Relaxed structures from a DFT study of interstitial F in amorphous In-Ga-Zn oxide (In:Ga:Zn = 2:1:2)

They can include metastable forms and reference structures, such as a clean host or a free molecule. Learned potentials proposed many of the starting structures, and made any amorphous part.

A periodic cell (FGa14In28O91Zn28, charge -1), relaxed in r2SCAN:
162
Lattice="12.6937 0 0 0 12.6937 0 0 0 12.6937" pbc="T T T"
Zn 12.206 4.349 0.108
O 10.033 0.366 0.222
O 3.847 6.453 0.239
In 10.427 9.118 0.288
Ga 5.637 6.636 0.421
Zn 6.837 9.926 0.433
O 8.783 10.6 0.529
O 0.329 12.551 0.62
F 7.896 8.185 0.738
In 2.718 4.907 1.028
In 1.14 10.675 1.22
O 2.82 1.828 1.302
Ga 4.662 2.105 1.321
O 4.652 3.95 1.394
O 2.598 9.176 1.397
O 5.814 11.283 1.431
In 11.629 1.202 1.534
Ga 9.126 12.076 1.613
In 12.365 7.344 1.717
O 11.924 5.179 1.81
O 12.019 9.745 1.798
In 8.195 3.003 1.956
O 10.194 7.699 2.017
O 6.301 6.315 2.133
O 1.695 6.66 2.069
O 7.989 0.84 2.17
O 10.257 2.7 2.283
In 8.34 6.833 2.278
In 4.036 10.728 2.441
O 5.126 0.982 2.71
O 2.095 4.063 2.841
O 2.195 11.534 2.843
O 10.598 12.3 2.806
Ga 2.882 7.889 2.884
O 4.561 8.8 2.925
Ga 6.487 12.384 2.87
Ga 10.805 4.313 2.987
O 9.09 5.045 3.113
O 0.179 1.682 3.152
O 8.057 11.344 3.222
In 2.208 2.056 3.277
In 5.127 4.658 3.348
O 6.822 3.426 3.367
Zn 11.448 10.596 3.489
In 0.932 5.447 3.729
O 12.347 7.203 3.833
O 7.782 8.152 3.849
O 3.867 6.372 3.867
In 5.779 7.576 3.986
Zn 10.452 7.551 4.046
In 9.143 0.506 4.141
O 5.166 11.516 4.135
O 4.178 2.933 4.381
O 11.922 4.233 4.509
O 2.085 8.485 4.477
O 10.39 9.368 4.649
In 8.457 9.956 4.713
Zn 1.808 11.419 4.727
Zn 11.98 2.141 4.758
In 4.723 0.863 4.923
O 7.114 0.887 4.906
O 2.535 0.762 4.977
O 10.07 2.094 5.038
Zn 8.328 5.395 5.04
O 6.407 5.768 4.964
Zn 0.219 8.683 5.128
O 12.667 10.743 5.05
Zn 6.827 2.868 5.182
O 9.967 6.337 5.549
O 1.326 5.798 5.747
O 9.454 11.933 5.79
In 3.053 7.245 5.881
O 5.002 8.22 5.972
In 4.952 10.407 6.032
O 12.537 0.945 6.22
Zn 4.035 3.678 6.16
O 7.079 10.41 6.188
O 2.945 10.811 6.166
O 8.15 3.867 6.266
In 11.842 5.486 6.302
Ga 1.588 1.431 6.466
O 2.063 3.205 6.484
Ga 9.599 2.794 6.626
O 12.068 7.686 6.647
In 11.437 11.768 6.65
Zn 6.199 6.757 6.697
In 7.41 12.534 6.693
O 5.619 2.735 6.772
O 5.197 12.506 6.756
O 3.711 5.469 6.991
O 7.897 7.678 7.17
In 10.041 7.794 7.163
Ga 1.902 4.838 7.347
O 10.86 3.855 7.388
O 2.19 8.186 7.646
Zn 1.927 10.119 7.624
O 8.539 1.68 7.77
O 9.802 9.692 7.899
O 0.115 10.821 8.023
O 2.225 0.951 8.116
O 6.418 5.453 8.116
In 7.707 9.591 8.139
In 7.04 3.413 8.16
O 0.349 5.502 8.165
Zn 0.415 7.545 8.327
Zn 3.954 12.504 8.289
O 7.957 11.828 8.556
O 10.819 12.354 8.661
O 5.788 10.344 8.787
O 9.982 6.44 8.917
Zn 7.95 6.45 8.885
Zn 0.975 12.298 8.97
Ga 9.331 0.577 9.115
O 2.676 4.355 9.136
In 4.59 5.199 9.103
O 2.698 11.249 9.108
Zn 11.14 10.253 9.229
Zn 2.067 2.462 9.337
In 10.443 4.246 9.392
Zn 2.979 7.882 9.411
O 4.71 7.156 9.533
O 5.284 0.511 9.639
O 8.346 4.259 9.619
O 0.251 3.132 9.699
O 11.916 8.401 9.655
O 7.422 8.214 9.829
Ga 6.562 11.888 9.809
O 5.652 3.463 10.052
O 10.291 2.118 10.175
In 0.957 5.082 10.307
O 1.469 7.082 10.266
In 5.506 8.956 10.388
Ga 10.931 7.079 10.531
O 0.433 0.427 10.661
O 8.26 0.36 10.685
Ga 4.858 1.924 10.762
Ga 12.057 1.951 10.751
O 3.035 1.944 10.918
O 11.493 5.291 10.925
O 3.453 9.126 10.879
Zn 2.712 10.882 10.97
Zn 0.622 8.557 11.169
O 10.745 10.576 11.22
Zn 7.229 4.128 11.26
O 6.314 10.961 11.395
Zn 7.884 7.319 11.475
O 9.652 7.773 11.585
Zn 9.211 11.653 11.571
Zn 12.218 11.687 11.676
Zn 9.14 1.78 11.847
O 0.963 10.325 11.769
O 6.798 5.863 11.936
O 1.36 4.56 12.263
In 1.964 0.884 12.375
O 12.089 7.781 12.437
O 5.439 1.435 12.461
O 12.072 2.44 12.526
O 5.602 8.459 12.522
O 3.237 11.882 12.538
Zn 5.157 12.175 12.464
O 8.203 3.209 12.622
Zn 3.475 8.327 12.611

A periodic cell (FGa14In28O91Zn28, charge -1), relaxed in HSE06:
162
Lattice="12.6937 0 0 0 12.6937 0 0 0 12.6937" pbc="T T T"
Zn 12.219 4.354 0.107
O 10.037 0.372 0.238
O 3.858 6.46 0.276
In 10.446 9.112 0.29
Ga 5.648 6.633 0.421
Zn 6.849 9.94 0.429
O 8.809 10.601 0.546
O 0.345 12.554 0.625
F 7.901 8.196 0.742
In 2.708 4.931 1.042
In 1.133 10.66 1.224
O 2.823 1.793 1.317
Ga 4.654 2.107 1.329
O 4.621 3.948 1.414
O 2.606 9.175 1.402
O 5.807 11.281 1.438
In 11.629 1.207 1.529
Ga 9.138 12.078 1.624
In 12.352 7.335 1.736
O 11.917 5.186 1.804
O 12.016 9.763 1.806
In 8.201 2.97 1.944
O 10.188 7.712 2.025
O 6.312 6.324 2.129
O 1.686 6.662 2.09
O 7.999 0.828 2.184
O 10.254 2.72 2.279
In 8.339 6.856 2.288
In 4.036 10.718 2.432
O 5.154 0.998 2.714
O 2.061 4.061 2.83
O 2.2 11.507 2.832
O 10.591 12.313 2.82
Ga 2.879 7.886 2.895
Ga 6.489 12.382 2.868
Ga 10.8 4.33 2.982
O 4.546 8.808 2.957
O 0.169 1.684 3.142
O 9.11 5.093 3.123
O 8.053 11.344 3.236
In 2.186 2.067 3.263
In 5.151 4.658 3.339
O 6.859 3.447 3.355
Zn 11.428 10.596 3.499
In 0.928 5.45 3.74
O 12.34 7.198 3.837
O 7.755 8.163 3.845
O 3.877 6.363 3.856
In 5.766 7.566 3.977
Zn 10.449 7.551 4.06
O 5.156 11.525 4.118
In 9.138 0.489 4.159
O 4.211 2.944 4.379
O 11.913 4.246 4.508
O 2.078 8.46 4.489
Zn 11.968 2.147 4.747
O 10.36 9.369 4.653
In 8.435 9.949 4.711
Zn 1.796 11.411 4.713
In 4.715 0.864 4.9
O 7.115 0.881 4.912
O 2.539 0.788 4.953
O 10.065 2.074 5.048
Zn 8.334 5.382 5.028
O 6.408 5.771 4.952
Zn 0.213 8.674 5.14
O 12.655 10.741 5.054
Zn 6.824 2.861 5.173
O 9.964 6.342 5.57
O 1.32 5.797 5.744
O 9.458 11.93 5.801
In 3.052 7.247 5.887
O 4.991 8.224 5.956
In 4.942 10.409 5.979
O 2.946 10.805 6.143
O 12.557 0.952 6.205
Zn 4.046 3.682 6.159
O 7.063 10.409 6.183
O 8.151 3.861 6.257
In 11.836 5.489 6.306
Ga 1.603 1.442 6.456
O 2.078 3.209 6.482
Ga 9.596 2.795 6.624
In 11.451 11.797 6.643
Zn 6.198 6.755 6.679
O 12.05 7.678 6.657
O 5.185 12.501 6.731
In 7.391 12.523 6.684
O 5.628 2.742 6.781
O 3.703 5.479 6.989
O 7.881 7.689 7.167
In 10.026 7.79 7.168
Ga 1.904 4.838 7.342
O 10.845 3.864 7.392
Zn 1.937 10.13 7.619
O 2.194 8.192 7.65
O 8.541 1.69 7.769
O 9.771 9.661 7.933
O 0.114 10.84 8.013
O 2.232 0.961 8.104
In 7.045 3.42 8.148
O 6.406 5.447 8.105
In 7.693 9.587 8.138
O 0.352 5.492 8.152
Zn 0.418 7.535 8.326
Zn 3.962 12.514 8.287
O 7.936 11.843 8.54
O 10.805 12.352 8.635
O 5.81 10.328 8.822
O 9.953 6.434 8.907
Zn 7.923 6.46 8.87
Zn 0.987 12.309 8.967
Ga 9.325 0.573 9.094
O 2.681 4.362 9.131
In 4.592 5.187 9.096
O 2.7 11.258 9.102
Zn 11.133 10.256 9.218
Zn 2.08 2.465 9.346
In 10.42 4.241 9.388
Zn 2.98 7.862 9.417
O 8.335 4.244 9.612
O 4.704 7.125 9.567
O 5.289 0.502 9.654
O 0.276 3.135 9.717
O 11.903 8.391 9.652
O 7.417 8.2 9.834
Ga 6.567 11.879 9.815
O 5.642 3.462 10.05
O 10.31 2.127 10.166
In 0.956 5.083 10.301
O 1.452 7.079 10.251
In 5.511 8.931 10.392
Ga 10.9 7.071 10.492
O 8.294 0.346 10.673
O 0.435 0.433 10.662
Ga 4.859 1.924 10.764
Ga 12.069 1.961 10.756
O 3.038 1.933 10.928
O 11.487 5.296 10.887
O 3.471 9.112 10.877
Zn 2.715 10.858 10.962
Zn 0.591 8.545 11.171
O 10.765 10.577 11.225
Zn 7.227 4.129 11.264
O 6.338 10.972 11.408
Zn 7.892 7.336 11.488
O 9.671 7.758 11.601
Zn 9.235 11.651 11.589
Zn 12.243 11.683 11.681
Zn 9.158 1.777 11.828
O 0.976 10.312 11.78
O 6.818 5.863 11.951
O 1.366 4.596 12.264
In 1.987 0.858 12.379
O 5.428 1.448 12.467
O 12.053 2.448 12.529
O 12.102 7.796 12.48
O 5.618 8.454 12.516
O 3.255 11.879 12.512
Zn 5.171 12.184 12.466
O 8.189 3.18 12.621
Zn 3.494 8.33 12.619

A periodic cell (Ga14In28O91Zn28), relaxed in r2SCAN:
161
Lattice="12.6937 0 0 0 12.6937 0 0 0 12.6937" pbc="T T T"
Zn 12.191 4.341 0.083
O 10.059 0.302 0.209
O 3.891 6.441 0.266
In 10.491 9.17 0.254
Ga 5.669 6.58 0.356
Zn 6.917 10.009 0.455
O 8.813 10.541 0.541
O 0.363 12.564 0.612
In 2.742 4.841 1.033
In 1.15 10.659 1.189
O 2.836 1.866 1.284
Ga 4.687 2.111 1.314
O 2.448 9.031 1.267
O 4.685 3.956 1.404
O 5.859 11.317 1.422
In 11.647 1.201 1.526
Ga 9.14 12.062 1.615
In 12.371 7.322 1.66
O 11.886 5.191 1.765
O 12.014 9.741 1.772
In 8.205 2.994 1.919
O 10.095 7.753 1.926
O 1.683 6.59 2.023
O 6.346 6.322 2.065
O 8.011 0.842 2.15
In 8.323 6.829 2.191
O 10.261 2.685 2.298
In 4.066 10.756 2.384
O 5.13 0.99 2.708
Ga 2.86 7.878 2.79
O 4.528 8.801 2.787
O 2.212 11.471 2.824
O 10.621 12.302 2.794
O 2.117 4.055 2.872
Ga 6.513 12.416 2.887
Ga 10.806 4.313 2.969
O 0.202 1.669 3.141
O 9.108 5.085 3.083
O 8.081 11.352 3.197
In 2.228 2.047 3.273
O 6.853 3.436 3.348
In 5.136 4.649 3.367
Zn 11.447 10.601 3.47
In 0.94 5.451 3.722
O 7.734 8.222 3.692
O 3.884 6.382 3.813
O 12.322 7.206 3.759
In 5.75 7.609 3.91
Zn 10.428 7.532 3.99
In 9.185 0.524 4.13
O 5.172 11.517 4.112
O 4.185 2.935 4.392
O 2.075 8.427 4.425
O 11.937 4.242 4.481
O 10.386 9.345 4.598
Zn 12.013 2.146 4.745
In 8.458 9.95 4.675
Zn 1.822 11.419 4.715
In 4.733 0.872 4.932
O 7.131 0.867 4.868
O 6.422 5.804 4.898
O 2.546 0.76 4.985
O 10.108 2.1 5.043
Zn 8.333 5.386 4.988
Zn 0.209 8.696 5.043
O 12.674 10.746 5.027
Zn 6.862 2.85 5.154
O 9.974 6.331 5.511
O 1.31 5.793 5.76
O 9.486 11.931 5.767
In 3.061 7.254 5.858
O 5.002 8.232 5.913
In 4.969 10.418 6.001
O 2.95 10.762 6.138
O 12.569 0.96 6.219
Zn 4.047 3.683 6.177
O 8.175 3.873 6.234
O 7.097 10.414 6.159
In 11.857 5.496 6.28
Ga 1.616 1.442 6.489
Ga 9.635 2.822 6.619
O 2.091 3.221 6.566
Zn 6.217 6.765 6.638
O 12.059 7.697 6.568
In 11.473 11.788 6.636
O 5.644 2.724 6.735
In 7.441 12.532 6.668
O 5.212 12.498 6.751
O 3.723 5.498 6.98
O 7.908 7.691 7.09
In 10.032 7.788 7.117
O 10.908 3.893 7.372
Ga 1.929 4.881 7.39
Zn 1.972 10.13 7.637
O 8.573 1.69 7.742
O 2.216 8.176 7.724
O 9.835 9.673 7.895
O 0.15 10.816 8.027
O 2.255 0.951 8.138
In 7.06 3.416 8.123
O 6.429 5.462 8.064
In 7.731 9.588 8.104
O 0.428 5.633 8.249
Zn 0.386 7.642 8.212
Zn 3.986 12.506 8.307
O 7.992 11.836 8.528
O 10.847 12.348 8.644
Zn 7.97 6.431 8.846
O 5.837 10.339 8.806
O 10.001 6.467 8.916
Zn 1.027 12.285 8.996
Ga 9.362 0.587 9.088
In 4.639 5.229 9.116
O 2.748 11.226 9.14
O 2.71 4.421 9.179
Zn 11.162 10.278 9.197
Zn 2.084 2.51 9.336
In 10.493 4.267 9.385
Zn 3.014 7.952 9.482
O 5.315 0.496 9.65
O 8.386 4.271 9.559
O 4.734 7.174 9.595
O 11.967 8.349 9.65
O 0.28 3.214 9.707
O 7.477 8.182 9.749
Ga 6.607 11.886 9.794
O 5.69 3.449 10
O 10.328 2.124 10.125
In 1.012 5.19 10.358
In 5.617 8.954 10.43
Ga 10.885 7.091 10.562
O 8.305 0.355 10.667
O 0.467 0.469 10.653
Ga 4.888 1.933 10.74
Ga 12.095 1.994 10.721
O 1.75 7.158 10.757
O 3.065 1.942 10.9
O 11.518 5.327 10.93
O 3.646 9.139 11.03
Zn 2.818 10.855 11.012
Zn 0.551 8.658 11.126
Zn 7.297 4.066 11.209
O 10.783 10.577 11.194
O 6.37 10.969 11.4
Zn 7.829 7.326 11.461
Zn 9.227 11.635 11.552
O 9.596 7.762 11.669
O 0.994 10.392 11.713
Zn 12.229 11.745 11.66
Zn 9.237 1.764 11.832
O 6.797 5.772 11.86
O 1.369 4.508 12.277
In 2.015 0.872 12.363
O 5.468 1.462 12.449
O 12.068 7.795 12.393
Zn 2.892 7.956 12.377
Zn 5.21 12.205 12.445
O 11.969 2.448 12.502
O 6.357 8.299 12.52
O 8.276 3.187 12.588
O 3.293 11.881 12.589
